Relaxed structures: Hf2Se3

The amount of S in Hf2Se3 was varied, by putting it in place of one Se atom in cells of 20 and 10 atoms. In each cell the atoms and the lattice relaxed.

S substituting for Se in Hf2Se3 (R-3), 8.33% S, relaxed in r2SCAN (VASP):
20
Lattice="3.22 -5.5912 0.0182 3.2209 5.5917 0.0143 -3.1538 -1.8686 12.5202" pbc="T T T"
Hf 3.213 -5.586 0.03
Se 1.095 -1.879 1.549
Se 1.09 1.91 1.534
Se 4.232 -0.037 1.561
Hf -0.036 0.049 3.134
Hf 3.188 -1.92 3.195
Hf 3.242 1.861 3.185
S 2.132 -3.722 4.662
Se 2.118 -0.036 4.779
Se 2.109 3.751 4.78
Hf 0.099 -3.733 6.235
Se 1.187 -5.629 7.778
Se 1.175 -1.826 7.775
Se 1.111 1.855 7.785
Hf 0.076 -3.73 9.362
Hf 3.296 -1.863 9.448
Hf 0.08 -0.005 9.394
Se 2.201 -3.773 11.028
Se -0.957 -1.858 11.013
Se 2.187 0.037 11.032

S substituting for Se in Hf2Se3 (R-3), 8.33% S, relaxed in PBEsol (VASP):
20
Lattice="3.1496 -5.4692 0.0189 3.1506 5.4698 0.0166 -3.0794 -1.8261 12.6022" pbc="T T T"
Hf 6.292 0.004 0.046
Se 1.074 -1.861 1.531
Se 4.12 -0.025 1.547
Se 1.077 1.881 1.521
Hf -0.032 0.036 3.149
Hf 3.122 -1.863 3.217
Hf 3.158 1.821 3.216
S 2.1 -3.649 4.708
Se 2.051 -0.044 4.846
Se 2.056 3.69 4.847
Hf 0.108 -3.649 6.277
Se 1.171 -5.527 7.802
Se 1.173 -1.771 7.801
Se 1.078 1.823 7.811
Hf 0.082 -3.647 9.417
Hf 3.232 -1.821 9.518
Hf 0.084 -0.004 9.457
Se 2.143 -3.702 11.13
Se -0.911 -1.825 11.112
Se 2.142 0.058 11.132

S substituting for Se in Hf2Se3 (R-3), 16.7% S, relaxed in r2SCAN (VASP):
10
Lattice="3.2038 -5.5764 0.036 -3.2035 -5.5762 -0.0297 -0.0676 3.7213 -6.2572" pbc="T T T"
Se -2.131 -3.73 -4.753
Se 1.069 -5.529 -4.734
Se 0.989 -1.889 -4.716
Hf -0.06 -7.384 -3.13
Hf -0.052 -3.77 -3.089
Hf -0.005 0.003 -3.095
S -1.11 -5.567 -1.621
Se 2.065 -3.686 -1.462
Se -1.129 -1.891 -1.504
Hf -3.144 -5.574 -0.053

S substituting for Se in Hf2Se3 (R-3), 16.7% S, relaxed in PBEsol (VASP):
10
Lattice="3.1329 -5.4548 0.0376 -3.1339 -5.4554 -0.0339 -0.0709 3.6389 -6.2998" pbc="T T T"
Se 1.056 -5.396 -4.791
Se -2.081 -3.675 -4.818
Se 0.949 -1.839 -4.774
Hf -0.057 -7.236 -3.161
Hf -0.051 -3.676 -3.112
Hf -0.017 0.004 -3.11
S -1.074 -5.457 -1.62
Se -1.126 -1.861 -1.483
Se 2.01 -3.586 -1.44
Hf -3.068 -5.454 -0.057
